Relaxed crystal structures

BaSc12Al6N9 (P-31m), relaxed in r2SCAN:
{"group": "P-31m", "cell": {"a": 5.501, "c": 17.677}, "sites": [["Ba", "1b", 0, 0, 0.5], ["N", "1a", 0, 0, 0], ["N", "2c", "1/3", "2/3", 0], ["Sc", "6k", 0.3307, 0, 0.0718], ["N", "6k", 0.6717, 0, 0.1496], ["Sc", "2e", 0, 0, 0.2286], ["Sc", "4h", "1/3", "2/3", 0.2103], ["Al", "6k", 0.4862, 0, 0.3499]]}

BaSc6Ir6Al2Sb2 (P-4m2), relaxed in r2SCAN:
{"group": "P-4m2", "cell": {"a": 4.417, "c": 17.212}, "sites": [["Ba", "1c", 0.5, 0.5, 0.5], ["Ir", "1a", 0, 0, 0], ["Ir", "1b", 0.5, 0.5, 0], ["Sc", "2g", 0, 0.5, 0.0902], ["Al", "2g", 0, 0.5, 0.9087], ["Ir", "2e", 0, 0, 0.1832], ["Ir", "2f", 0.5, 0.5, 0.1858], ["Sc", "2g", 0, 0.5, 0.2792], ["Sc", "2g", 0, 0.5, 0.7224], ["Sb", "2e", 0, 0, 0.3965]]}

CsSc6Ir6Al2Te2 (P-4m2), relaxed in r2SCAN:
{"group": "P-4m2", "cell": {"a": 4.374, "c": 18.798}, "sites": [["Cs", "1c", 0.5, 0.5, 0.5], ["Ir", "1a", 0, 0, 0], ["Ir", "1b", 0.5, 0.5, 0], ["Sc", "2g", 0, 0.5, 0.0837], ["Al", "2g", 0, 0.5, 0.916], ["Ir", "2e", 0, 0, 0.1694], ["Ir", "2f", 0.5, 0.5, 0.1726], ["Sc", "2g", 0, 0.5, 0.2585], ["Sc", "2g", 0, 0.5, 0.7426], ["Te", "2e", 0, 0, 0.3713]]}

CsSc6Ir5PtAl2Te2 (P-4m2), relaxed in r2SCAN:
{"group": "P-4m2", "cell": {"a": 4.354, "c": 19.021}, "sites": [["Cs", "1c", 0.5, 0.5, 0.5], ["Ir", "1a", 0, 0, 0], ["Pt", "1b", 0.5, 0.5, 0], ["Sc", "2g", 0, 0.5, 0.0851], ["Al", "2g", 0, 0.5, 0.9121], ["Ir", "2e", 0, 0, 0.1696], ["Ir", "2f", 0.5, 0.5, 0.1735], ["Sc", "2g", 0, 0.5, 0.2596], ["Sc", "2g", 0, 0.5, 0.7411], ["Te", "2e", 0, 0, 0.3717]]}

CsSc6NiIr5Al2Te2 (P-4m2), relaxed in r2SCAN:
{"group": "P-4m2", "cell": {"a": 4.358, "c": 18.805}, "sites": [["Cs", "1c", 0.5, 0.5, 0.5], ["Ir", "1a", 0, 0, 0], ["Ni", "1b", 0.5, 0.5, 0], ["Sc", "2g", 0, 0.5, 0.0805], ["Al", "2g", 0, 0.5, 0.9154], ["Ir", "2e", 0, 0, 0.1672], ["Ir", "2f", 0.5, 0.5, 0.1697], ["Sc", "2g", 0, 0.5, 0.257], ["Sc", "2g", 0, 0.5, 0.7438], ["Te", "2e", 0, 0, 0.3705]]}

CsSc7Ir6Pt2Al3Te2 (Pmmm), relaxed in r2SCAN:
{"group": "Pmmm", "cell": {"a": 4.407, "b": 4.372, "c": 21.946}, "sites": [["Cs", "1h", 0.5, 0.5, 0.5], ["Sc", "1e", 0, 0.5, 0], ["Al", "1b", 0.5, 0, 0], ["Ir", "2q", 0, 0, 0.0714], ["Ir", "2t", 0.5, 0.5, 0.072], ["Al", "2r", 0, 0.5, 0.1418], ["Sc", "2s", 0.5, 0, 0.1431], ["Pt", "2q", 0, 0, 0.2138], ["Ir", "2t", 0.5, 0.5, 0.2229], ["Sc", "2r", 0, 0.5, 0.293], ["Sc", "2s", 0.5, 0, 0.2951], ["Te", "2q", 0, 0, 0.3901]]}

CsSc7Ir4Pt4Al3Te2 (Pmmm), relaxed in r2SCAN:
{"group": "Pmmm", "cell": {"a": 4.449, "b": 4.411, "c": 21.849}, "sites": [["Cs", "1h", 0.5, 0.5, 0.5], ["Sc", "1e", 0, 0.5, 0], ["Al", "1b", 0.5, 0, 0], ["Ir", "2q", 0, 0, 0.0713], ["Ir", "2t", 0.5, 0.5, 0.0719], ["Al", "2r", 0, 0.5, 0.1412], ["Sc", "2s", 0.5, 0, 0.143], ["Pt", "2q", 0, 0, 0.2124], ["Pt", "2t", 0.5, 0.5, 0.2264], ["Sc", "2r", 0, 0.5, 0.2929], ["Sc", "2s", 0.5, 0, 0.2965], ["Te", "2q", 0, 0, 0.3903]]}

CsSc8Al2N3Te2 (P4/mmm), relaxed in r2SCAN:
{"group": "P4/mmm", "cell": {"a": 4.377, "c": 17.875}, "sites": [["Cs", "1d", 0.5, 0.5, 0.5], ["Sc", "2f", 0, 0.5, 0], ["N", "1c", 0.5, 0.5, 0], ["Sc", "2h", 0.5, 0.5, 0.1244], ["Al", "2g", 0, 0, 0.1244], ["Sc", "4i", 0, 0.5, 0.2535], ["N", "2h", 0.5, 0.5, 0.2415], ["Te", "2g", 0, 0, 0.3669]]}

CsSc9Ir8Pt4Al5Te2 (Pmmm), relaxed in r2SCAN:
{"group": "Pmmm", "cell": {"a": 4.427, "b": 4.404, "c": 28.061}, "sites": [["Cs", "1h", 0.5, 0.5, 0.5], ["Al", "1e", 0, 0.5, 0], ["Sc", "1b", 0.5, 0, 0], ["Ir", "2q", 0, 0, 0.0551], ["Ir", "2t", 0.5, 0.5, 0.0552], ["Sc", "2r", 0, 0.5, 0.1103], ["Al", "2s", 0.5, 0, 0.1102], ["Ir", "2q", 0, 0, 0.1657], ["Ir", "2t", 0.5, 0.5, 0.1662], ["Al", "2r", 0, 0.5, 0.2202], ["Sc", "2s", 0.5, 0, 0.2216], ["Pt", "2q", 0, 0, 0.2758], ["Pt", "2t", 0.5, 0.5, 0.2862], ["Sc", "2r", 0, 0.5, 0.3387], ["Sc", "2s", 0.5, 0, 0.3412], ["Te", "2q", 0, 0, 0.4144]]}

CsSc9Ir8Pt4Al5Te2 (P3m1), relaxed in r2SCAN:
{"group": "P3m1", "cell": {"a": 4.426, "c": 32.421}, "sites": [["Cs", "1c", "2/3", "1/3", 0.0046], ["Te", "1a", 0, 0, 0.0947], ["Sc", "1b", "1/3", "2/3", 0.1346], ["Sc", "1a", 0, 0, 0.1941], ["Pt", "1b", "1/3", "2/3", 0.2187], ["Al", "1c", "2/3", "1/3", 0.2512], ["Ir", "1a", 0, 0, 0.2765], ["Sc", "1b", "1/3", "2/3", 0.3041], ["Ir", "1c", "2/3", "1/3", 0.3319], ["Al", "1a", 0, 0, 0.3593], ["Ir", "1b", "1/3", "2/3", 0.3867], ["Sc", "1c", "2/3", "1/3", 0.4142], ["Ir", "1a", 0, 0, 0.4415], ["Al", "1b", "1/3", "2/3", 0.469], ["Ir", "1c", "2/3", "1/3", 0.4967], ["Sc", "1a", 0, 0, 0.5239], ["Ir", "1b", "1/3", "2/3", 0.5513], ["Al", "1c", "2/3", "1/3", 0.5787], ["Ir", "1a", 0, 0, 0.6065], ["Sc", "1b", "1/3", "2/3", 0.6336], ["Ir", "1c", "2/3", "1/3", 0.6615], ["Al", "1a", 0, 0, 0.688], ["Pt", "1b", "1/3", "2/3", 0.717], ["Sc", "1c", "2/3", "1/3", 0.7454], ["Pt", "1a", 0, 0, 0.7749], ["Sc", "1b", "1/3", "2/3", 0.8098], ["Pt", "1c", "2/3", "1/3", 0.8292], ["Sc", "1a", 0, 0, 0.8735], ["Te", "1b", "1/3", "2/3", 0.9211]]}
